Relaxed structures from a DFT study of a free-standing (111) film of 5 cation layers cut from monoclinic (P21/c) Hf0.5Zr0.5O2; Hf and Zr in alternate planes, with 1 × (O added as a peroxide) on each face per 49 Å² cell

They can include metastable forms, forms that only their symmetry keeps from distorting, and reference structures, such as a clean host or a free molecule. Many lattices were held, and may come from another functional. Learned potentials proposed many of the starting structures, and made any amorphous part.

A film (10 Hf, 42 O and 10 Zr atoms), relaxed in r2SCAN+rVV10:
62
Lattice="7.2949 0 0 -3.1298 6.7151 0 0 0 27.5" pbc="T T F"
O -1.125 6.078 6.981
O -0.198 1.138 7.173
O -1.029 2.366 7.188
O 1.734 5.387 7.272
O 3.474 2.111 7.563
Zr 5.163 0.734 8.005
Zr 1.793 1.036 7.983
Hf -0.182 4.732 8.148
Hf 3.134 4.179 8.296
O 1.274 3.199 8.61
O 5.169 4.239 8.714
O 0.167 6.602 9.099
O 3.114 6.017 9.243
O 5.481 1.651 9.79
O 1.128 0.957 10.007
O 3.233 3.459 10.228
O -0.166 4.396 10.373
Zr 5.246 3.446 10.731
Zr 1.344 2.931 10.847
Hf 6.528 0.241 11.011
Hf -0.475 6.479 11.112
O -2.379 5.53 11.463
O 1.517 6.503 11.618
O -0.475 2.201 11.855
O 2.424 1.521 12.094
O 1.818 3.948 12.586
O 4.673 3.259 12.82
O -0.417 5.633 13.06
O 3.457 6.679 13.248
Zr 1.569 5.69 13.615
Zr -2.32 5.214 13.69
Hf 2.815 2.536 13.832
Hf 6.216 2.055 13.9
O 4.322 1.092 14.262
O 0.915 2.102 14.424
O 3.113 4.474 14.72
O -1.283 3.791 14.935
O -1.9 6.214 15.435
O 0.961 5.531 15.681
O 6.273 1.238 15.865
O 2.859 2.236 16.049
Zr 0.96 1.27 16.409
Zr 4.389 0.791 16.503
Hf -0.854 4.807 16.676
Hf 2.542 4.293 16.783
O 0.648 3.379 17.156
O 4.564 4.266 17.27
O 2.495 0.054 17.527
O 2.363 6.086 17.709
O 4.688 1.702 18.284
O 0.325 1.122 18.438
O 2.634 3.503 18.762
O -0.811 4.575 18.927
Zr 4.657 3.55 19.243
Zr 0.711 3.039 19.423
Hf 5.765 0.278 19.488
Hf -1.31 6.696 19.502
O 4.298 5.679 19.978
O 6.059 2.316 20.255
O 1.513 5.349 20.264
O 0.686 6.59 20.3
O 1.68 1.676 20.519

A film (10 Hf, 42 O and 10 Zr atoms), relaxed in r2SCAN+rVV10:
62
Lattice="7.2949 0 0 -3.1298 6.7151 0 0 0 27.8" pbc="T T F"
O 2.67 5.391 7.016
O 1.238 5.734 7.116
O -1.304 6.075 7.363
O -0.277 1.404 7.607
O 3.531 2.072 7.777
Zr 5.308 0.661 8.202
Zr 1.662 1.11 8.181
Hf 3.341 4.047 8.498
Hf -0.174 4.871 8.531
O 1.351 3.413 8.785
O 5.306 4.057 8.957
O 0.143 6.652 9.413
O 2.988 5.905 9.51
O 5.531 1.623 10.029
O 1.095 1.023 10.235
O 3.31 3.36 10.474
O -0.137 4.412 10.691
Zr 5.308 3.378 11.033
Zr 1.398 2.979 11.088
Hf 6.518 0.225 11.244
Hf -0.482 6.52 11.388
O -2.372 5.527 11.683
O 1.507 6.554 11.907
O -0.461 2.199 12.124
O 2.389 1.539 12.373
O 1.856 3.975 12.831
O 4.682 3.259 13.091
O -0.417 5.638 13.329
O 3.467 6.681 13.498
Zr -2.318 5.224 13.945
Zr 1.571 5.707 13.879
Hf 2.819 2.549 14.103
Hf 6.225 2.058 14.163
O 4.322 1.101 14.53
O 0.917 2.134 14.695
O 3.114 4.486 14.985
O -1.288 3.795 15.201
O -1.894 6.227 15.689
O 0.962 5.54 15.946
O 6.279 1.233 16.125
O 2.863 2.247 16.316
Zr 0.962 1.279 16.675
Zr 4.391 0.799 16.769
Hf -0.855 4.816 16.935
Hf 2.541 4.303 17.048
O 0.647 3.388 17.422
O 4.563 4.283 17.535
O 2.495 0.065 17.789
O 2.361 6.095 17.976
O 4.694 1.714 18.546
O 0.327 1.13 18.702
O 2.636 3.511 19.025
O -0.811 4.586 19.19
Zr 4.659 3.562 19.507
Zr 0.711 3.052 19.688
Hf 5.767 0.288 19.753
Hf -1.31 6.707 19.766
O 4.299 5.69 20.245
O 6.061 2.327 20.518
O 1.512 5.355 20.522
O 0.687 6.597 20.56
O 1.68 1.687 20.784

A film (10 Hf, 42 O and 10 Zr atoms), relaxed in r2SCAN+rVV10:
62
Lattice="7.2949 0 0 -3.1298 6.7151 0 0 0 27.9" pbc="T T F"
O -1.137 6.084 6.999
O -0.208 1.153 7.183
O -1.038 2.381 7.211
O 1.722 5.395 7.294
O 3.463 2.117 7.586
Zr 5.154 0.744 8.023
Zr 1.781 1.042 8.002
Hf -0.194 4.737 8.167
Hf 3.122 4.188 8.317
O 1.265 3.206 8.632
O 5.159 4.245 8.734
O 0.156 6.608 9.118
O 3.113 6.032 9.254
O 5.463 1.657 9.811
O 1.118 0.965 10.026
O 3.22 3.483 10.252
O -0.177 4.401 10.394
Zr 5.236 3.454 10.75
Zr 1.336 2.937 10.868
Hf 6.519 0.246 11.028
Hf -0.483 6.487 11.132
O -2.386 5.538 11.482
O 1.511 6.496 11.633
O -0.486 2.203 11.872
O 2.431 1.534 12.106
O 1.798 3.947 12.617
O 4.663 3.27 12.841
O -0.428 5.646 13.082
O 3.447 6.677 13.268
Zr 1.561 5.694 13.633
Zr -2.326 5.216 13.712
Hf 6.208 2.058 13.916
Hf 2.803 2.542 13.859
O 4.309 1.095 14.273
O 0.91 2.072 14.427
O 3.101 4.481 14.753
O -1.283 3.789 14.951
O -1.891 6.2 15.469
O 0.949 5.556 15.7
O 6.253 1.245 15.876
O 2.861 2.232 16.077
Zr 0.955 1.254 16.42
Zr 4.372 0.797 16.504
Hf -0.847 4.801 16.701
Hf 2.546 4.333 16.827
O 0.707 3.366 17.105
O 4.556 4.274 17.307
O 2.502 0.038 17.618
O 2.335 6.126 17.736
O 4.598 1.761 18.333
O 0.204 1.172 18.353
O 2.585 3.658 18.897
O -0.731 4.471 18.851
Zr 0.696 2.857 19.327
Zr 4.653 3.619 19.303
Hf 5.706 0.477 19.468
Hf -0.909 6.539 19.696
O 4.294 5.761 19.764
O 6.086 2.328 20.298
O 0.961 6.405 20.3
O 1.733 1.561 20.456
O -2.232 5.193 20.901
